Relaxed surfaces of Ag2InGaS2Se2 (C2)

Miller indices refer to the conventional cell with roughly a = 8.4 Å, b = 11.1 Å, c = 5.9 Å, beta = 135.0°. A slab's termination, or an adsorbate's site, needn't be the most stable one. Unless it was free, the lattice is the bulk crystal's, which may come from another functional.

A (11-1) slab (6 Ag, 3 Ga, 3 In, 6 S and 6 Se atoms), relaxed in r2SCAN+rVV10 with the first 10 atoms held:
24
Lattice="5.7984 0 0 2.8816 6.3149 0 0 0 29.3571" pbc="T T F"
S 7.334 5.45 11.57
Ag 2.917 3.574 12.494
Se 1.433 1.404 12.916
Ag 5.816 5.627 13.608
S 4.298 3.822 14.57
In 5.834 1.915 15.02
Se 7.317 6.188 15.739
Ga 2.935 4.342 16.336
S 1.571 2.578 16.863
Ag 2.952 0.702 17.788
Se 6.743 4.149 7.264
Ag 2.805 5.552 8.017
Ag 2.554 2.722 8.694
S 1.483 0.445 9.32
In 5.922 4.774 9.61
Se 4.456 2.784 10.457
Ga 5.82 0.881 11.049
Se 4.295 4.886 18.226
Ag 6.075 3.052 18.989
S 4.475 1.129 19.748
In 2.901 5.378 20.367
Ga 2.616 1.409 20.94
Se 7.287 3.436 21.295
S 4.631 6.018 21.98

A (11-1) slab (6 Ag, 3 Ga, 3 In, 6 S and 6 Se atoms), relaxed in r2SCAN+rVV10 with the first 10 atoms held:
24
Lattice="5.7984 0 0 2.8816 6.3149 0 0 0 29.3186" pbc="T T F"
Ag 5.816 5.627 11.531
S 4.298 3.822 12.494
In 5.834 1.915 12.943
Se 7.317 6.188 13.662
Ga 2.935 4.342 14.26
S 1.571 2.578 14.787
Ag 2.952 0.702 15.711
Se 4.35 4.847 16.133
Ag 5.851 2.755 16.825
S 4.333 0.95 17.788
S 1.469 0.202 7.293
Se 4.412 2.487 8.046
In 5.492 4.75 8.426
Ga 5.865 0.797 8.928
S 7.516 5.266 9.682
Ag 3.278 3.291 10.242
Se 1.427 1.414 10.84
In 2.934 5.355 18.223
Se 1.593 3.264 18.924
Ga 3.051 1.446 19.647
S 4.602 5.882 20.016
Ag 5.464 3.544 20.611
Ag 5.819 0.698 21.219
Se 3.823 1.996 21.821

A (110) slab (6 Ag, 3 Ga, 3 In, 6 S and 6 Se atoms), relaxed in r2SCAN+rVV10 with the first 10 atoms held:
24
Lattice="6.0227 0 0 -2.9944 6.2621 0 0 0 29.1951" pbc="T T F"
Se 1.465 6.058 11.716
Ag 0.051 1.825 12.339
S -1.647 3.532 13.172
Ag 0.068 5.237 13.828
Se 1.666 1.177 14.361
Ga 3.079 3.015 14.989
S 1.783 4.801 15.602
In 0.068 0.542 16.28
Se 4.493 2.48 16.856
Ag 0.085 4.509 17.479
S 4.065 0.964 7.83
Ag 2.89 5.758 8.156
Ag -0.198 2.185 9.071
Se -1.211 4.657 9.248
Ga 3.124 0.38 9.769
S 1.782 2.12 10.491
In 3.085 4.148 11.134
S -1.624 6.223 18.307
Ag 3.192 1.538 19.014
Se 1.812 3.825 19.411
Ga 3.131 5.757 20.185
In -0.276 3.364 20.769
S 4.753 1.147 20.914
Se -1.474 5.187 21.983

A (001) slab (6 Ag, 3 Ga, 3 In, 6 S and 6 Se atoms), relaxed in r2SCAN+rVV10 with the first 8 atoms held:
24
Lattice="6.9412 0 0 -1.9359 6.6658 0 0 0 25.0566" pbc="T T F"
S 3.516 2.423 11.389
Ga 3.423 0.135 11.472
Ag 5.788 3.571 11.472
S -0.684 6.074 11.555
Se 2.579 6.027 13.467
In 0.012 0.19 13.567
Ag 2.717 3.371 13.567
Se 0.128 2.763 13.667
S -0.977 5.606 6.908
S 3.584 2.692 7.356
Ag 2.882 0.248 7.765
Ga 5.556 3.676 7.818
Ag -1.626 6.3 9.207
Se -0.044 2.4 9.299
In 2.342 3.373 9.391
Se 2.625 5.935 9.548
S -0.739 5.852 15.517
S 3.82 2.727 15.724
Ga -0.979 3.563 15.67
Ag 3.705 0.081 15.941
Ag 6.592 0.258 17.098
In 2.301 4.013 17.174
Se 0.084 2.826 17.672
Se 2.587 6.175 18.36

A (20-1) slab (6 Ag, 3 Ga, 3 In, 6 S and 6 Se atoms), relaxed in r2SCAN+rVV10 with the first 8 atoms held:
24
Lattice="6.956 0 0 -1.9024 6.6908 0 0 0 25.0469" pbc="T T F"
S 4.832 4.146 11.365
Ag 2.55 3.13 11.561
In 4.874 6.628 11.561
S 2.196 0.656 11.756
Ag 5.63 3.332 13.643
Se 1.203 4.175 13.604
Ga 1.338 6.573 13.643
Se 5.51 0.668 13.682
S 2.424 0.84 6.939
S 4.879 4.085 7.581
In 2.717 2.969 7.93
Ag -1.489 6.537 7.888
Ag 2.994 0.293 9.336
Se 5.648 0.973 9.488
Ga 5.9 3.376 9.473
Se 1.186 4.252 9.522
S 2.119 0.717 15.46
In 2.364 3.191 15.714
S 4.696 4.085 15.888
Ag 6.616 0.036 16.082
Ag 1.712 6.406 17.197
Ga 6.003 2.863 17.258
Se 1.109 3.895 17.858
Se 5.599 0.875 18.323

A (110) slab (6 Ag, 3 Ga, 3 In, 6 S and 6 Se atoms), relaxed in r2SCAN+rVV10 with the first 10 atoms held:
24
Lattice="6.0227 0 0 -2.9944 6.2621 0 0 0 29.2857" pbc="T T F"
Ag 0.034 2.553 11.807
Se -1.363 4.755 12.339
Ga 3.045 0.33 12.968
S 1.749 2.116 13.581
In 3.062 4.12 14.259
Se 1.465 6.058 14.834
Ag 0.051 1.825 15.458
S -1.647 3.532 16.291
Ag 0.068 5.237 16.946
Se 1.666 1.177 17.479
Se 4.759 1.945 7.318
S -1.397 5.698 8.284
Ga -0.372 3.733 8.471
In 2.98 1.337 9.052
Se 1.561 3.439 9.765
Ag 3.127 5.61 10.331
S 4.294 0.886 11.147
Ga 3.097 2.984 18.109
S 1.825 4.802 18.71
In 0.179 0.483 19.507
Se 4.643 2.559 19.924
Ag -0.097 4.905 20.246
Ag 2.907 1.34 21.162
S -1.813 6.08 21.623

A (11-1) slab (8 Ag, 4 Ga, 4 In, 8 S and 8 Se atoms), relaxed in r2SCAN+rVV10 with the first 10 atoms held:
32
Lattice="5.7984 0 0 2.8816 6.3149 0 0 0 34.6509" pbc="T T F"
S 4.298 3.822 14.57
In 5.834 1.915 15.02
Se 7.317 6.188 15.739
Ga 2.935 4.342 16.336
S 1.571 2.578 16.863
Ag 2.952 0.702 17.788
Se 4.35 4.847 18.21
Ag 5.851 2.755 18.901
S 4.333 0.95 19.864
In 2.952 5.357 20.313
Se 6.755 4.123 7.258
Ag 2.824 5.514 8.022
Ag 2.552 2.678 8.678
S 1.495 0.404 9.334
In 5.943 4.739 9.611
Se 4.475 2.735 10.421
Ga 5.832 0.841 11.064
S 7.338 5.414 11.584
Ag 2.993 3.555 12.449
Se 1.44 1.424 12.918
Ag 5.802 5.64 13.607
Se 1.542 3.319 21.034
Ga 2.972 1.476 21.621
S 4.513 6.011 22.147
Ag 5.863 4.088 23.132
Se 4.319 1.986 23.53
Ag 0.337 0.159 24.262
S 7.399 4.576 25.058
In 2.926 2.498 25.668
Ga 5.53 4.847 26.238
Se 1.509 0.555 26.589
S 4.667 3.132 27.271
